Relaxed crystal structures

TmBiO3 (Ibca), relaxed in r2SCAN:
{"group": "Ibca", "cell": {"a": 10.684, "b": 10.679, "c": 10.9}, "sites": [["Tm", "8b", 0.25, 0.25, 0.25], ["Tm", "8c", 0.9638, 0, 0.25], ["Bi", "8d", 0.25, 0.9681, 0], ["Bi", "8e", 0, 0.25, 0.9661], ["O", "16f", 0.3899, 0.1509, 0.3705], ["O", "16f", 0.3836, 0.3898, 0.162], ["O", "16f", 0.1566, 0.3797, 0.3819]]}

BaBi4O9 (Cmc21), relaxed in r2SCAN:
{"group": "Cmc2_1", "cell": {"a": 25.834, "b": 5.847, "c": 5.871}, "sites": [["Ba", "4a", 0, 0.2559, 0.02], ["Bi", "8b", 0.2034, 0.7908, 0.3857], ["Bi", "8b", 0.0862, 0.2447, 0.523], ["O", "4a", 0, 0.2857, 0.5268], ["O", "8b", 0.1635, 0.1767, 0.536], ["O", "8b", 0.25, 0.971, 0.7047], ["O", "8b", 0.0673, 0.9912, 0.7677], ["O", "8b", 0.085, 0.4742, 0.8019]]}

BaBi4O9 (P2/c), relaxed in r2SCAN:
{"group": "P2/c", "cell": {"a": 8.451, "b": 5.91, "c": 11.745, "beta": 130.72}, "sites": [["Ba", "2e", 0, 0.226, 0.25], ["Bi", "4g", 0.2145, 0.3109, 0.0542], ["Bi", "4g", 0.3927, 0.2509, 0.8567], ["O", "2f", 0.5, 0.4597, 0.25], ["O", "4g", 0.1014, 0.4116, 0.6333], ["O", "4g", 0.2185, 0.0755, 0.1792], ["O", "4g", 0.2904, 0.0667, 0.9645], ["O", "4g", 0.3084, 0.4882, 0.4565]]}
